Relaxed crystal structures

Ag3SbS3 (R3c), relaxed in HSE06+D3:
{"group": "R3c", "cell": {"a": 10.856, "c": 8.657}, "sites": [["Sb", "6a", 0, 0, 0], ["Ag", "18b", 0.2507, 0.2923, 0.1907], ["S", "18b", 0.222, 0.0952, 0.3538]]}

SbSI (Pnma), relaxed in HSE06+D3:
{"group": "Pnma", "cell": {"a": 8.324, "b": 4.022, "c": 9.958}, "sites": [["Sb", "4c", 0.1268, 0.25, 0.1235], ["S", "4c", 0.3439, 0.25, 0.4511], ["I", "4c", 0.0074, 0.25, 0.6709]]}

Sb2S3 (Cm), relaxed in HSE06+D3:
{"group": "Cm", "cell": {"a": 6.552, "b": 11.404, "c": 4.088, "beta": 123.5}, "sites": [["Sb", "4b", 0.125, 0.3371, 0.375], ["S", "2a", 0.6125, 0, -0.0444], ["S", "4b", 0.1646, 0.1727, 0.0106]]}

KSbS2 (Cc), relaxed in HSE06+D3:
{"group": "Cc", "cell": {"a": 7.795, "b": 9.11, "c": 6.612, "beta": 117.13}, "sites": [["Sb", "4a", 0.1667, 0.122, 0.111], ["K", "4a", 0.1599, 0.3762, 0.6441], ["S", "4a", -0.0131, 0.0787, 0.6793], ["S", "4a", -0.0312, 0.3216, 0.1092]]}

NaSbS2 (Fdd2), relaxed in HSE06+D3:
{"group": "Fdd2", "cell": {"a": 8.001, "b": 11.202, "c": 7.808}, "sites": [["Na", "8a", 0, 0, 0], ["Sb", "8a", 0, 0, 0.489], ["S", "16b", 0.0232, 0.2429, 0.5254]]}

KSbS2 (Fdd2), relaxed in HSE06+D3:
{"group": "Fdd2", "cell": {"a": 8.971, "b": 11.765, "c": 7.802}, "sites": [["K", "8a", 0, 0, 0], ["Sb", "8a", 0, 0, 0.5206], ["S", "16b", 0.0487, 0.2313, 0.5637]]}

AgSbS2 (Fdd2), relaxed in HSE06+D3:
{"group": "Fdd2", "cell": {"a": 7.749, "b": 10.967, "c": 7.821}, "sites": [["Ag", "8a", 0, 0, 0], ["Sb", "8a", 0, 0, 0.4772], ["S", "16b", 0.0212, 0.2522, 0.9461]]}

NaSbS2 (Pna21), relaxed in HSE06+D3:
{"group": "Pna2_1", "cell": {"a": 6.498, "b": 8.142, "c": 6.892}, "sites": [["Sb", "4a", 0.7379, 0.8772, 0.194], ["Na", "4a", 0.2554, 0.1271, 0.194], ["S", "4a", 0.0692, 0.8477, 0.0044], ["S", "4a", 0.6246, 0.0981, -0.0086]]}

KSbS2 (Pna21), relaxed in HSE06+D3:
{"group": "Pna2_1", "cell": {"a": 6.34, "b": 9.326, "c": 7.383}, "sites": [["Sb", "4a", 0.7603, 0.8715, 0.177], ["K", "4a", 0.2335, 0.1253, 0.1631], ["S", "4a", 0.0866, 0.8228, 0.0057], ["S", "4a", 0.6851, 0.0729, 0.9962]]}

KSbS2 (Pc), relaxed in HSE06+D3:
{"group": "Pc", "cell": {"a": 4.109, "b": 8.599, "c": 6.8, "beta": 119.37}, "sites": [["Sb", "2a", 0.356, 0.1292, 0.119], ["K", "2a", 0.4602, 0.3814, 0.6221], ["S", "2a", 0.024, 0.1044, 0.7003], ["S", "2a", 0.9571, 0.3369, 0.1194]]}
